Relaxed structures from a DFT study of SiMe3(NHSiMe3) adsorbed on W(110), with half a layer of O in threefold hollows (2×1)

They can include metastable forms and reference structures, such as a clean host or a free molecule. Learned potentials proposed many of the starting structures, and made any amorphous part.

A slab (C6H19NO8Si2W64), relaxed in r2SCAN+rVV10 with the first 32 atoms held:
100
Lattice="10.9511 0 0 -3.6504 10.3248 0 0 0 32" pbc="T T F"
W 0.913 1.291 5
W 3.65 1.291 5
W 6.388 1.291 5
W 9.126 1.291 5
W 0 3.872 5
W 2.738 3.872 5
W 5.476 3.872 5
W 8.213 3.872 5
W -0.913 6.453 5
W 1.825 6.453 5
W 4.563 6.453 5
W 7.301 6.453 5
W -1.825 9.034 5
W 0.913 9.034 5
W 3.65 9.034 5
W 6.388 9.034 5
W 0 0 7.235
W 2.738 0 7.235
W 5.476 0 7.235
W 8.213 0 7.235
W -0.913 2.581 7.235
W 1.825 2.581 7.235
W 4.563 2.581 7.235
W 7.301 2.581 7.235
W -1.825 5.162 7.235
W 0.913 5.162 7.235
W 3.65 5.162 7.235
W 6.388 5.162 7.235
W -2.738 7.744 7.235
W 0 7.744 7.235
W 2.738 7.744 7.235
W 5.476 7.744 7.235
W 0.903 1.3 9.498
W 3.634 1.302 9.461
W 6.379 1.302 9.5
W 9.108 1.303 9.46
W -0.009 3.882 9.498
W 2.721 3.882 9.46
W 5.464 3.881 9.503
W 8.195 3.884 9.461
W -0.922 6.462 9.499
W 1.808 6.465 9.461
W 4.554 6.464 9.498
W 7.283 6.465 9.459
W -1.834 9.044 9.499
W 0.896 9.044 9.461
W 3.639 9.044 9.502
W 6.37 9.047 9.461
W 5.378 0.082 11.66
W 10.852 0.084 11.663
W 1.834 2.555 11.708
W 7.314 2.558 11.717
W 4.459 2.659 11.677
W 9.934 2.664 11.662
W 0.926 5.136 11.711
W 6.406 5.14 11.712
W 3.549 5.242 11.657
W 9.026 5.246 11.664
W 0.011 7.718 11.715
W 5.491 7.721 11.71
W 2.634 7.823 11.673
W 8.112 7.827 11.665
W -0.897 10.298 11.713
W 4.579 10.303 11.716
O 1.341 0.908 12.856
O 6.808 0.907 12.861
O 0.421 3.487 12.853
O 5.907 3.502 12.863
O -0.484 6.069 12.858
O 4.989 6.067 12.856
O -1.403 8.65 12.856
O 4.087 8.664 12.853
H 3.567 2.247 14.117
H 2.407 6.954 14.106
H 5.567 7.442 14.91
H 4.697 4.776 14.979
C 3.957 2.021 15.123
H 5.046 1.967 15.056
C 2.217 7.183 15.165
H 1.106 3.566 15.279
H 2.103 8.265 15.266
H 3.573 1.033 15.392
H 1.268 6.703 15.419
N 3.997 4.862 15.706
C 5.173 7.547 15.922
H 4.952 8.606 16.08
Si 3.65 6.495 16.172
C 1.495 3.398 16.287
Si 3.363 3.359 16.292
H 1.083 2.452 16.649
H 5.961 7.257 16.621
H 1.102 4.19 16.931
C 3.967 2.96 18.017
C 3.148 6.546 17.973
H 5.058 2.945 18.056
H 2.284 5.914 18.186
H 3.605 1.98 18.339
H 2.878 7.568 18.253
H 3.967 6.228 18.622
H 3.618 3.696 18.744

A slab (C6H19NO8Si2W64), relaxed in r2SCAN+rVV10 with the first 32 atoms held:
100
Lattice="10.9511 0 0 -3.6504 10.3248 0 0 0 32" pbc="T T F"
W 0.913 1.291 5
W 3.65 1.291 5
W 6.388 1.291 5
W 9.126 1.291 5
W 0 3.872 5
W 2.738 3.872 5
W 5.476 3.872 5
W 8.213 3.872 5
W -0.913 6.453 5
W 1.825 6.453 5
W 4.563 6.453 5
W 7.301 6.453 5
W -1.825 9.034 5
W 0.913 9.034 5
W 3.65 9.034 5
W 6.388 9.034 5
W 0 0 7.235
W 2.738 0 7.235
W 5.476 0 7.235
W 8.213 0 7.235
W -0.913 2.581 7.235
W 1.825 2.581 7.235
W 4.563 2.581 7.235
W 7.301 2.581 7.235
W -1.825 5.162 7.235
W 0.913 5.162 7.235
W 3.65 5.162 7.235
W 6.388 5.162 7.235
W -2.738 7.744 7.235
W 0 7.744 7.235
W 2.738 7.744 7.235
W 5.476 7.744 7.235
W 0.903 1.3 9.499
W 3.632 1.303 9.461
W 6.379 1.3 9.498
W 9.108 1.3 9.459
W -0.01 3.881 9.5
W 2.719 3.883 9.461
W 5.465 3.881 9.499
W 8.197 3.884 9.461
W -0.923 6.462 9.502
W 1.807 6.465 9.46
W 4.554 6.463 9.499
W 7.284 6.465 9.461
W -1.834 9.044 9.501
W 0.895 9.046 9.459
W 3.641 9.044 9.5
W 6.371 9.045 9.461
W 5.375 0.082 11.659
W 10.851 0.082 11.665
W 1.836 2.556 11.716
W 7.313 2.554 11.705
W 4.459 2.662 11.665
W 9.937 2.66 11.662
W 0.93 5.138 11.715
W 6.399 5.139 11.71
W 3.549 5.247 11.662
W 9.023 5.243 11.675
W 0.018 7.721 11.715
W 5.492 7.719 11.718
W 2.642 7.826 11.664
W 8.116 7.827 11.664
W -0.897 10.301 11.716
W 4.578 10.298 11.714
O 1.337 0.908 12.858
O 6.814 0.903 12.865
O 0.42 3.491 12.857
O 5.909 3.494 12.85
O -0.477 6.082 12.854
O 4.987 6.068 12.857
O -1.402 8.652 12.856
O 4.072 8.65 12.859
H 8.379 4.389 14.105
H 3.917 2.162 14.308
H 9.45 1.486 14.453
H 6.783 1.603 14.967
H 4.246 0.627 15.128
C 8.489 4.585 15.184
C 3.972 1.674 15.291
H 4.964 4.783 15.289
H -1.488 5.057 15.331
C 9.652 1.792 15.488
H -0.311 2.259 15.492
H 7.708 5.299 15.46
H 2.961 1.693 15.707
N 6.789 2.202 15.785
H 9.696 0.879 16.087
Si 8.314 2.949 16.095
C 4.859 4.406 16.31
Si 5.205 2.569 16.382
H 3.844 4.629 16.651
H 5.544 4.974 16.946
C 8.494 3.292 17.922
C 5.001 1.983 18.146
H 9.463 3.751 18.134
H 5.156 0.905 18.22
H 7.725 3.981 18.28
H 3.999 2.207 18.522
H 8.418 2.373 18.507
H 5.718 2.466 18.813

A slab (C6H19NO8Si2W64), relaxed in r2SCAN+rVV10 with the first 32 atoms held:
100
Lattice="10.9511 0 0 -3.6504 10.3248 0 0 0 32" pbc="T T F"
W 0.913 1.291 5
W 3.65 1.291 5
W 6.388 1.291 5
W 9.126 1.291 5
W 0 3.872 5
W 2.738 3.872 5
W 5.476 3.872 5
W 8.213 3.872 5
W -0.913 6.453 5
W 1.825 6.453 5
W 4.563 6.453 5
W 7.301 6.453 5
W -1.825 9.034 5
W 0.913 9.034 5
W 3.65 9.034 5
W 6.388 9.034 5
W 0 0 7.235
W 2.738 0 7.235
W 5.476 0 7.235
W 8.213 0 7.235
W -0.913 2.581 7.235
W 1.825 2.581 7.235
W 4.563 2.581 7.235
W 7.301 2.581 7.235
W -1.825 5.162 7.235
W 0.913 5.162 7.235
W 3.65 5.162 7.235
W 6.388 5.162 7.235
W -2.738 7.744 7.235
W 0 7.744 7.235
W 2.738 7.744 7.235
W 5.476 7.744 7.235
W 0.904 1.3 9.499
W 3.632 1.303 9.46
W 6.377 1.301 9.5
W 9.108 1.302 9.461
W -0.009 3.881 9.499
W 2.72 3.884 9.46
W 5.465 3.883 9.502
W 8.195 3.884 9.46
W -0.921 6.463 9.499
W 1.807 6.465 9.459
W 4.552 6.463 9.501
W 7.282 6.464 9.461
W -1.834 9.044 9.5
W 0.894 9.046 9.46
W 3.64 9.045 9.5
W 6.37 9.046 9.461
W 5.375 0.084 11.663
W 10.85 0.083 11.665
W 1.84 2.555 11.712
W 7.315 2.557 11.715
W 4.463 2.667 11.665
W 9.937 2.662 11.663
W 0.923 5.141 11.71
W 6.405 5.138 11.717
W 3.55 5.248 11.665
W 9.024 5.246 11.664
W 0.015 7.719 11.715
W 5.49 7.718 11.719
W 2.64 7.83 11.659
W 8.114 7.824 11.664
W -0.9 10.3 11.715
W 4.58 10.299 11.717
O 1.337 0.908 12.857
O 6.819 0.907 12.855
O 0.424 3.487 12.852
O 5.902 3.488 12.868
O -0.49 6.07 12.857
O 4.993 6.069 12.863
O -1.403 8.649 12.855
O 4.071 8.649 12.86
H 2.396 4.958 14.04
H 4.45 0.461 14.165
H 6.976 2.214 15.074
H 1.159 2.27 15.117
H 4.696 3.702 15.093
C 2.368 5.353 15.069
H 3.146 6.117 15.146
C 4.255 0.238 15.225
H 1.393 5.828 15.206
H 3.176 0.094 15.323
H 1.104 9.619 15.463
N 4.131 3.162 15.739
C 6.719 1.859 16.074
C 1.241 2.693 16.121
H 7.234 0.907 16.224
Si 2.65 3.914 16.235
Si 4.871 1.681 16.256
H 0.289 3.174 16.36
H 1.372 1.864 16.822
H 7.112 2.575 16.8
C 4.423 1.333 18.039
C 2.73 4.583 17.981
H 3.564 5.279 18.098
H 3.344 1.254 18.188
H 1.81 5.117 18.232
H 4.864 0.384 18.356
H 4.799 2.115 18.702
H 2.857 3.784 18.714

A slab (C6H19NO8Si2W64), relaxed in r2SCAN+rVV10 with the first 32 atoms held:
100
Lattice="10.9511 0 0 -3.6504 10.3248 0 0 0 32" pbc="T T F"
W 0.913 1.291 5
W 3.65 1.291 5
W 6.388 1.291 5
W 9.126 1.291 5
W 0 3.872 5
W 2.738 3.872 5
W 5.476 3.872 5
W 8.213 3.872 5
W -0.913 6.453 5
W 1.825 6.453 5
W 4.563 6.453 5
W 7.301 6.453 5
W -1.825 9.034 5
W 0.913 9.034 5
W 3.65 9.034 5
W 6.388 9.034 5
W 0 0 7.235
W 2.738 0 7.235
W 5.476 0 7.235
W 8.213 0 7.235
W -0.913 2.581 7.235
W 1.825 2.581 7.235
W 4.563 2.581 7.235
W 7.301 2.581 7.235
W -1.825 5.162 7.235
W 0.913 5.162 7.235
W 3.65 5.162 7.235
W 6.388 5.162 7.235
W -2.738 7.744 7.235
W 0 7.744 7.235
W 2.738 7.744 7.235
W 5.476 7.744 7.235
W 0.903 1.3 9.499
W 3.632 1.302 9.461
W 6.379 1.3 9.5
W 9.108 1.302 9.461
W -0.009 3.882 9.502
W 2.72 3.883 9.461
W 5.466 3.882 9.501
W 8.197 3.882 9.461
W -0.921 6.462 9.5
W 1.807 6.465 9.461
W 4.553 6.463 9.499
W 7.283 6.464 9.459
W -1.834 9.044 9.499
W 0.895 9.047 9.46
W 3.641 9.045 9.499
W 6.37 9.047 9.459
W 5.377 0.085 11.666
W 10.852 0.084 11.665
W 1.839 2.555 11.714
W 7.317 2.555 11.715
W 4.461 2.661 11.662
W 9.938 2.661 11.666
W 0.925 5.139 11.714
W 6.402 5.138 11.707
W 3.549 5.245 11.666
W 9.025 5.245 11.668
W 0.018 7.719 11.717
W 5.493 7.719 11.713
W 2.641 7.831 11.659
W 8.117 7.829 11.658
W -0.896 10.299 11.717
W 4.578 10.3 11.718
O 1.335 0.906 12.857
O 6.81 0.907 12.86
O 0.425 3.487 12.858
O 5.905 3.484 12.863
O -0.485 6.072 12.856
O 5 6.074 12.853
O -1.404 8.649 12.856
O 4.074 8.648 12.858
H 2.626 4.996 14.081
H 7.669 5.708 14.239
H 3.512 2.156 14.629
H 5.592 3.893 14.953
C 2.521 5.265 15.146
H 8.323 4.397 15.237
H 2.816 6.312 15.245
H 5.388 7.488 15.192
C 7.927 5.417 15.268
H 1.457 5.169 15.385
H 8.731 6.083 15.589
H 2.1 2.174 15.679
C 3.178 2.355 15.656
N 5.288 4.352 15.806
Si 3.615 4.105 16.146
C 5.701 7.277 16.218
H 3.666 1.62 16.299
Si 6.409 5.55 16.359
H 6.434 8.033 16.512
H 4.825 7.409 16.859
C 3.29 4.423 17.957
C 6.901 5.24 18.136
H 7.346 4.25 18.249
H 2.234 4.268 18.19
H 3.535 5.451 18.235
H 7.63 5.98 18.475
H 3.878 3.755 18.59
H 6.04 5.295 18.807

A slab (C6H19NO8Si2W64), relaxed in rev-vdW-DF2 with the first 32 atoms held:
100
Lattice="10.9873 0 0 -3.6624 10.3589 0 0 0 32.1056" pbc="T T F"
W 0.916 1.295 5.017
W 3.662 1.295 5.017
W 6.409 1.295 5.017
W 9.156 1.295 5.017
W 0 3.885 5.017
W 2.747 3.885 5.017
W 5.494 3.885 5.017
W 8.24 3.885 5.017
W -0.916 6.474 5.017
W 1.831 6.474 5.017
W 4.578 6.474 5.017
W 7.325 6.474 5.017
W -1.831 9.064 5.017
W 0.916 9.064 5.017
W 3.662 9.064 5.017
W 6.409 9.064 5.017
W 0 0 7.259
W 2.747 0 7.259
W 5.494 0 7.259
W 8.24 0 7.259
W -0.916 2.59 7.259
W 1.831 2.59 7.259
W 4.578 2.59 7.259
W 7.325 2.59 7.259
W -1.831 5.179 7.259
W 0.916 5.179 7.259
W 3.662 5.179 7.259
W 6.409 5.179 7.259
W -2.747 7.77 7.259
W 0 7.77 7.259
W 2.747 7.77 7.259
W 5.494 7.77 7.259
W 0.904 1.304 9.527
W 3.645 1.308 9.49
W 6.399 1.306 9.529
W 9.137 1.309 9.489
W -0.01 3.895 9.528
W 2.729 3.897 9.489
W 5.481 3.894 9.532
W 8.221 3.898 9.49
W -0.926 6.484 9.528
W 1.813 6.488 9.489
W 4.568 6.485 9.528
W 7.307 6.488 9.487
W -1.841 9.074 9.528
W 0.897 9.076 9.489
W 3.65 9.074 9.53
W 6.39 9.079 9.489
W 5.39 0.09 11.698
W 10.883 0.091 11.701
W 1.835 2.569 11.74
W 7.333 2.572 11.748
W 4.469 2.676 11.711
W 9.963 2.68 11.701
W 0.924 5.159 11.744
W 6.421 5.163 11.745
W 3.557 5.268 11.699
W 9.052 5.27 11.701
W 0.006 7.749 11.746
W 5.503 7.752 11.742
W 2.64 7.857 11.706
W 8.135 7.86 11.702
W -0.906 10.338 11.745
W 4.588 10.342 11.748
O 1.345 0.915 12.9
O 6.832 0.915 12.905
O 0.426 3.504 12.899
O 5.929 3.518 12.905
O -0.486 6.094 12.901
O 5.01 6.094 12.904
O -1.406 8.684 12.901
O 4.098 8.694 12.897
H 3.567 2.294 14.204
H 2.261 7.168 14.237
H 5.369 7.585 15.046
H 4.58 4.896 15.094
C 3.94 2.089 15.228
H 5.04 2.073 15.189
C 2.03 7.273 15.316
H 1.003 3.535 15.375
H 3.584 1.083 15.503
H 1.096 6.716 15.494
H 1.848 8.34 15.521
N 3.853 4.951 15.811
C 4.991 7.657 16.076
Si 3.474 6.578 16.315
H 4.76 8.716 16.271
C 1.4 3.375 16.389
Si 3.278 3.409 16.394
H 1.028 2.402 16.748
H 5.798 7.351 16.759
H 0.975 4.151 17.044
C 3.9 3.027 18.128
C 2.966 6.589 18.125
H 5 3.066 18.166
H 2.095 5.945 18.323
H 3.586 2.018 18.441
H 2.691 7.612 18.426
H 3.79 6.256 18.774
H 3.512 3.741 18.868

A slab (C6H19NO8Si2W64), relaxed in vdW-DF2 with the first 32 atoms held:
100
Lattice="11.2424 0 0 -3.7475 10.5994 0 0 0 32.8512" pbc="T T F"
W 0.937 1.325 5.133
W 3.747 1.325 5.133
W 6.558 1.325 5.133
W 9.369 1.325 5.133
W 0 3.975 5.133
W 2.811 3.975 5.133
W 5.622 3.975 5.133
W 8.431 3.975 5.133
W -0.937 6.625 5.133
W 1.873 6.625 5.133
W 4.684 6.625 5.133
W 7.495 6.625 5.133
W -1.874 9.274 5.133
W 0.937 9.274 5.133
W 3.747 9.274 5.133
W 6.558 9.274 5.133
W 0 0 7.427
W 2.811 0 7.427
W 5.622 0 7.427
W 8.431 0 7.427
W -0.937 2.65 7.427
W 1.873 2.65 7.427
W 4.684 2.65 7.427
W 7.495 2.65 7.427
W -1.874 5.299 7.427
W 0.937 5.299 7.427
W 3.747 5.299 7.427
W 6.558 5.299 7.427
W -2.811 7.95 7.427
W 0 7.95 7.427
W 2.811 7.95 7.427
W 5.622 7.95 7.427
W 3.729 1.338 9.71
W 9.349 1.339 9.712
W 2.792 3.988 9.71
W 8.412 3.988 9.713
W 1.855 6.638 9.71
W 7.476 6.638 9.711
W 0.917 9.288 9.71
W 6.539 9.289 9.712
W 0.928 1.334 9.753
W 6.55 1.336 9.754
W -0.008 3.985 9.753
W 5.612 3.985 9.755
W -0.945 6.634 9.753
W 4.677 6.635 9.753
W -1.882 9.284 9.754
W 3.738 9.285 9.754
W 5.506 0.091 11.973
W 11.126 0.091 11.976
W 1.898 2.619 12.018
W 7.523 2.62 12.029
W 4.566 2.74 11.976
W 10.187 2.74 11.977
W 0.965 5.268 12.024
W 6.588 5.271 12.026
W 3.631 5.39 11.973
W 9.252 5.391 11.976
W 0.026 7.918 12.024
W 5.65 7.92 12.023
W 2.693 8.04 11.973
W 8.315 8.04 11.977
W -0.908 10.568 12.024
W 4.713 10.571 12.028
O 1.381 0.925 13.179
O 6.994 0.923 13.184
O 0.442 3.573 13.179
O 6.064 3.581 13.184
O -0.494 6.223 13.18
O 5.126 6.22 13.187
O -1.434 8.873 13.18
O 4.193 8.878 13.177
H 3.654 2.313 14.711
H 2.274 7.474 14.752
H 5.381 7.733 15.437
H 4.612 5.037 15.563
C 4.023 2.194 15.736
H 5.117 2.226 15.703
H 1.053 3.633 15.741
C 2.044 7.444 15.823
H 1.148 6.828 15.946
H 3.72 1.198 16.073
H 1.803 8.465 16.137
N 3.893 5.095 16.28
C 5.048 7.818 16.474
H 4.831 8.873 16.665
C 1.408 3.501 16.768
Si 3.526 6.74 16.783
Si 3.299 3.541 16.853
H 1.02 2.545 17.136
H 5.878 7.52 17.122
H 0.96 4.291 17.379
C 3.842 3.184 18.634
C 3.068 6.769 18.621
H 4.931 3.226 18.726
H 2.193 6.149 18.84
H 3.517 2.185 18.941
H 2.824 7.791 18.925
H 3.892 6.42 19.248
H 3.42 3.9 19.343
